Relaxed structures: Co3GaC

In Co3GaC, every Co atom was replaced by Ni, Ru, Rh or Ir. Each began in the structure of Co3GaC, and the atoms and the lattice relaxed within its symmetry.

Co3GaC (Pm-3m), relaxed in PBEsol (our DFT code):
{"group": "Pm-3m", "cell": {"a": 3.686}, "sites": [["C", "1b", 0.5, 0.5, 0.5], ["Co", "3c", 0, 0.5, 0.5], ["Ga", "1a", 0, 0, 0]]}

Co3GaC (Pm-3m), relaxed in SOGGA (VASP):
{"group": "Pm-3m", "cell": {"a": 3.677}, "sites": [["C", "1b", 0.5, 0.5, 0.5], ["Co", "3c", 0, 0.5, 0.5], ["Ga", "1a", 0, 0, 0]]}

Co3GaC (Pm-3m), relaxed in AM05 (VASP):
{"group": "Pm-3m", "cell": {"a": 3.68}, "sites": [["C", "1b", 0.5, 0.5, 0.5], ["Co", "3c", 0, 0.5, 0.5], ["Ga", "1a", 0, 0, 0]]}

Co3GaC (Pm-3m), relaxed in r2SCAN+rVV10 (our DFT code):
{"group": "Pm-3m", "cell": {"a": 3.686}, "sites": [["C", "1b", 0.5, 0.5, 0.5], ["Co", "3c", 0, 0.5, 0.5], ["Ga", "1a", 0, 0, 0]]}

Co3GaC (Pm-3m), relaxed in HSEsol+SOC (our DFT code):
{"group": "Pm-3m", "cell": {"a": 3.646}, "sites": [["C", "1b", 0.5, 0.5, 0.5], ["Co", "3c", 0, 0.5, 0.5], ["Ga", "1a", 0, 0, 0]]}

Co3GaC (Pm-3m), relaxed in HSE06 (our DFT code):
{"group": "Pm-3m", "cell": {"a": 3.672}, "sites": [["C", "1b", 0.5, 0.5, 0.5], ["Co", "3c", 0, 0.5, 0.5], ["Ga", "1a", 0, 0, 0]]}

Co3GaC (Pm-3m), relaxed in BLYP (SIESTA):
{"group": "Pm-3m", "cell": {"a": 3.801}, "sites": [["C", "1b", 0.5, 0.5, 0.5], ["Co", "3c", 0, 0.5, 0.5], ["Ga", "1a", 0, 0, 0]]}

Ni3GaC (Pm-3m), unstable to distortion according to a learned potential, relaxed in r2SCAN (our DFT code):
{"group": "Pm-3m", "cell": {"a": 3.745}, "sites": [["C", "1b", 0.5, 0.5, 0.5], ["Ga", "1a", 0, 0, 0], ["Ni", "3c", 0, 0.5, 0.5]]}

Ni3GaC (Pm-3m), unstable to distortion according to a learned potential, relaxed in SOGGA (VASP):
{"group": "Pm-3m", "cell": {"a": 3.724}, "sites": [["C", "1b", 0.5, 0.5, 0.5], ["Ga", "1a", 0, 0, 0], ["Ni", "3c", 0, 0.5, 0.5]]}

Ni3GaC (Pm-3m), unstable to distortion according to a learned potential, relaxed in AM05 (VASP):
{"group": "Pm-3m", "cell": {"a": 3.729}, "sites": [["C", "1b", 0.5, 0.5, 0.5], ["Ga", "1a", 0, 0, 0], ["Ni", "3c", 0, 0.5, 0.5]]}

Ni3GaC (Pm-3m), unstable to distortion according to a learned potential, relaxed in r2SCAN+rVV10 (our DFT code):
{"group": "Pm-3m", "cell": {"a": 3.735}, "sites": [["C", "1b", 0.5, 0.5, 0.5], ["Ga", "1a", 0, 0, 0], ["Ni", "3c", 0, 0.5, 0.5]]}

Ni3GaC (Pm-3m), unstable to distortion according to a learned potential, relaxed in HSE06 (our DFT code):
{"group": "Pm-3m", "cell": {"a": 3.736}, "sites": [["C", "1b", 0.5, 0.5, 0.5], ["Ga", "1a", 0, 0, 0], ["Ni", "3c", 0, 0.5, 0.5]]}

Ni3GaC (Pm-3m), unstable to distortion according to a learned potential, relaxed in BLYP (SIESTA):
{"group": "Pm-3m", "cell": {"a": 3.862}, "sites": [["C", "1b", 0.5, 0.5, 0.5], ["Ga", "1a", 0, 0, 0], ["Ni", "3c", 0, 0.5, 0.5]]}

Ru3GaC (Pm-3m), unstable to distortion according to a learned potential, relaxed in r2SCAN (our DFT code):
{"group": "Pm-3m", "cell": {"a": 3.996}, "sites": [["C", "1b", 0.5, 0.5, 0.5], ["Ga", "1a", 0, 0, 0], ["Ru", "3c", 0, 0.5, 0.5]]}

Ru3GaC (Pm-3m), unstable to distortion according to a learned potential, relaxed in PBEsol (our DFT code):
{"group": "Pm-3m", "cell": {"a": 3.978}, "sites": [["C", "1b", 0.5, 0.5, 0.5], ["Ga", "1a", 0, 0, 0], ["Ru", "3c", 0, 0.5, 0.5]]}

Ru3GaC (Pm-3m), unstable to distortion according to a learned potential, relaxed in SOGGA (VASP):
{"group": "Pm-3m", "cell": {"a": 3.967}, "sites": [["C", "1b", 0.5, 0.5, 0.5], ["Ga", "1a", 0, 0, 0], ["Ru", "3c", 0, 0.5, 0.5]]}

Ru3GaC (Pm-3m), unstable to distortion according to a learned potential, relaxed in AM05 (VASP):
{"group": "Pm-3m", "cell": {"a": 3.97}, "sites": [["C", "1b", 0.5, 0.5, 0.5], ["Ga", "1a", 0, 0, 0], ["Ru", "3c", 0, 0.5, 0.5]]}

Ru3GaC (Pm-3m), unstable to distortion according to a learned potential, relaxed in r2SCAN+rVV10 (our DFT code):
{"group": "Pm-3m", "cell": {"a": 3.986}, "sites": [["C", "1b", 0.5, 0.5, 0.5], ["Ga", "1a", 0, 0, 0], ["Ru", "3c", 0, 0.5, 0.5]]}

Ru3GaC (Pm-3m), unstable to distortion according to a learned potential, relaxed in HSE06 (our DFT code):
{"group": "Pm-3m", "cell": {"a": 3.974}, "sites": [["C", "1b", 0.5, 0.5, 0.5], ["Ga", "1a", 0, 0, 0], ["Ru", "3c", 0, 0.5, 0.5]]}

Ru3GaC (Pm-3m), unstable to distortion according to a learned potential, relaxed in BLYP (SIESTA):
{"group": "Pm-3m", "cell": {"a": 4.098}, "sites": [["C", "1b", 0.5, 0.5, 0.5], ["Ga", "1a", 0, 0, 0], ["Ru", "3c", 0, 0.5, 0.5]]}

Rh3GaC (Pm-3m), unstable to distortion according to a learned potential, relaxed in r2SCAN (our DFT code):
{"group": "Pm-3m", "cell": {"a": 4.014}, "sites": [["C", "1b", 0.5, 0.5, 0.5], ["Ga", "1a", 0, 0, 0], ["Rh", "3c", 0, 0.5, 0.5]]}

Rh3GaC (Pm-3m), unstable to distortion according to a learned potential, relaxed in PBEsol (our DFT code):
{"group": "Pm-3m", "cell": {"a": 3.994}, "sites": [["C", "1b", 0.5, 0.5, 0.5], ["Ga", "1a", 0, 0, 0], ["Rh", "3c", 0, 0.5, 0.5]]}

Rh3GaC (Pm-3m), unstable to distortion according to a learned potential, relaxed in SOGGA (VASP):
{"group": "Pm-3m", "cell": {"a": 3.981}, "sites": [["C", "1b", 0.5, 0.5, 0.5], ["Ga", "1a", 0, 0, 0], ["Rh", "3c", 0, 0.5, 0.5]]}

Rh3GaC (Pm-3m), unstable to distortion according to a learned potential, relaxed in AM05 (VASP):
{"group": "Pm-3m", "cell": {"a": 3.986}, "sites": [["C", "1b", 0.5, 0.5, 0.5], ["Ga", "1a", 0, 0, 0], ["Rh", "3c", 0, 0.5, 0.5]]}

Rh3GaC (Pm-3m), unstable to distortion according to a learned potential, relaxed in r2SCAN+rVV10 (our DFT code):
{"group": "Pm-3m", "cell": {"a": 4.003}, "sites": [["C", "1b", 0.5, 0.5, 0.5], ["Ga", "1a", 0, 0, 0], ["Rh", "3c", 0, 0.5, 0.5]]}

Rh3GaC (Pm-3m), unstable to distortion according to a learned potential, relaxed in HSEsol+SOC (our DFT code):
{"group": "Pm-3m", "cell": {"a": 3.966}, "sites": [["C", "1b", 0.5, 0.5, 0.5], ["Ga", "1a", 0, 0, 0], ["Rh", "3c", 0, 0.5, 0.5]]}

Rh3GaC (Pm-3m), unstable to distortion according to a learned potential, relaxed in HSE06 (our DFT code):
{"group": "Pm-3m", "cell": {"a": 3.993}, "sites": [["C", "1b", 0.5, 0.5, 0.5], ["Ga", "1a", 0, 0, 0], ["Rh", "3c", 0, 0.5, 0.5]]}

Rh3GaC (Pm-3m), unstable to distortion according to a learned potential, relaxed in BLYP (SIESTA):
{"group": "Pm-3m", "cell": {"a": 4.127}, "sites": [["C", "1b", 0.5, 0.5, 0.5], ["Ga", "1a", 0, 0, 0], ["Rh", "3c", 0, 0.5, 0.5]]}

Ir3GaC (Pm-3m), unstable to distortion according to a learned potential, relaxed in r2SCAN (our DFT code):
{"group": "Pm-3m", "cell": {"a": 4.061}, "sites": [["C", "1b", 0.5, 0.5, 0.5], ["Ga", "1a", 0, 0, 0], ["Ir", "3c", 0, 0.5, 0.5]]}

Ir3GaC (Pm-3m), unstable to distortion according to a learned potential, relaxed in PBEsol (our DFT code):
{"group": "Pm-3m", "cell": {"a": 4.047}, "sites": [["C", "1b", 0.5, 0.5, 0.5], ["Ga", "1a", 0, 0, 0], ["Ir", "3c", 0, 0.5, 0.5]]}

Ir3GaC (Pm-3m), unstable to distortion according to a learned potential, relaxed in SOGGA (VASP):
{"group": "Pm-3m", "cell": {"a": 4.042}, "sites": [["C", "1b", 0.5, 0.5, 0.5], ["Ga", "1a", 0, 0, 0], ["Ir", "3c", 0, 0.5, 0.5]]}

Ir3GaC (Pm-3m), unstable to distortion according to a learned potential, relaxed in AM05 (VASP):
{"group": "Pm-3m", "cell": {"a": 4.046}, "sites": [["C", "1b", 0.5, 0.5, 0.5], ["Ga", "1a", 0, 0, 0], ["Ir", "3c", 0, 0.5, 0.5]]}

Ir3GaC (Pm-3m), unstable to distortion according to a learned potential, relaxed in r2SCAN+rVV10 (our DFT code):
{"group": "Pm-3m", "cell": {"a": 4.051}, "sites": [["C", "1b", 0.5, 0.5, 0.5], ["Ga", "1a", 0, 0, 0], ["Ir", "3c", 0, 0.5, 0.5]]}

Ir3GaC (Pm-3m), unstable to distortion according to a learned potential, relaxed in HSEsol+SOC (our DFT code):
{"group": "Pm-3m", "cell": {"a": 4.025}, "sites": [["C", "1b", 0.5, 0.5, 0.5], ["Ga", "1a", 0, 0, 0], ["Ir", "3c", 0, 0.5, 0.5]]}

Ir3GaC (Pm-3m), unstable to distortion according to a learned potential, relaxed in HSE06 (our DFT code):
{"group": "Pm-3m", "cell": {"a": 4.045}, "sites": [["C", "1b", 0.5, 0.5, 0.5], ["Ga", "1a", 0, 0, 0], ["Ir", "3c", 0, 0.5, 0.5]]}

Ir3GaC (Pm-3m), unstable to distortion according to a learned potential, relaxed in BLYP (SIESTA):
{"group": "Pm-3m", "cell": {"a": 4.174}, "sites": [["C", "1b", 0.5, 0.5, 0.5], ["Ga", "1a", 0, 0, 0], ["Ir", "3c", 0, 0.5, 0.5]]}

Ru3GaC (Pm-3m), held on the lattice of Co3GaC, relaxed in r2SCAN (our DFT code):
{"group": "Pm-3m", "cell": {"a": 3.695}, "sites": [["C", "1b", 0.5, 0.5, 0.5], ["Ga", "1a", 0, 0, 0], ["Ru", "3c", 0, 0.5, 0.5]]}

Ru3GaC (Pm-3m), held on the lattice of Co3GaC, relaxed in PBEsol (our DFT code):
{"group": "Pm-3m", "cell": {"a": 3.686}, "sites": [["C", "1b", 0.5, 0.5, 0.5], ["Ga", "1a", 0, 0, 0], ["Ru", "3c", 0, 0.5, 0.5]]}

Ru3GaC (Pm-3m), held on the lattice of Co3GaC, relaxed in SOGGA (VASP):
{"group": "Pm-3m", "cell": {"a": 3.677}, "sites": [["C", "1b", 0.5, 0.5, 0.5], ["Ga", "1a", 0, 0, 0], ["Ru", "3c", 0, 0.5, 0.5]]}

Ru3GaC (Pm-3m), held on the lattice of Co3GaC, relaxed in AM05 (VASP):
{"group": "Pm-3m", "cell": {"a": 3.68}, "sites": [["C", "1b", 0.5, 0.5, 0.5], ["Ga", "1a", 0, 0, 0], ["Ru", "3c", 0, 0.5, 0.5]]}

Ru3GaC (Pm-3m), held on the lattice of Co3GaC, relaxed in r2SCAN+rVV10 (our DFT code):
{"group": "Pm-3m", "cell": {"a": 3.686}, "sites": [["C", "1b", 0.5, 0.5, 0.5], ["Ga", "1a", 0, 0, 0], ["Ru", "3c", 0, 0.5, 0.5]]}

Ru3GaC (Pm-3m), held on the lattice of Co3GaC, relaxed in HSE06 (our DFT code):
{"group": "Pm-3m", "cell": {"a": 3.672}, "sites": [["C", "1b", 0.5, 0.5, 0.5], ["Ga", "1a", 0, 0, 0], ["Ru", "3c", 0, 0.5, 0.5]]}

Ru3GaC (Pm-3m), held on the lattice of Co3GaC, relaxed in BLYP (SIESTA):
{"group": "Pm-3m", "cell": {"a": 3.801}, "sites": [["C", "1b", 0.5, 0.5, 0.5], ["Ga", "1a", 0, 0, 0], ["Ru", "3c", 0, 0.5, 0.5]]}
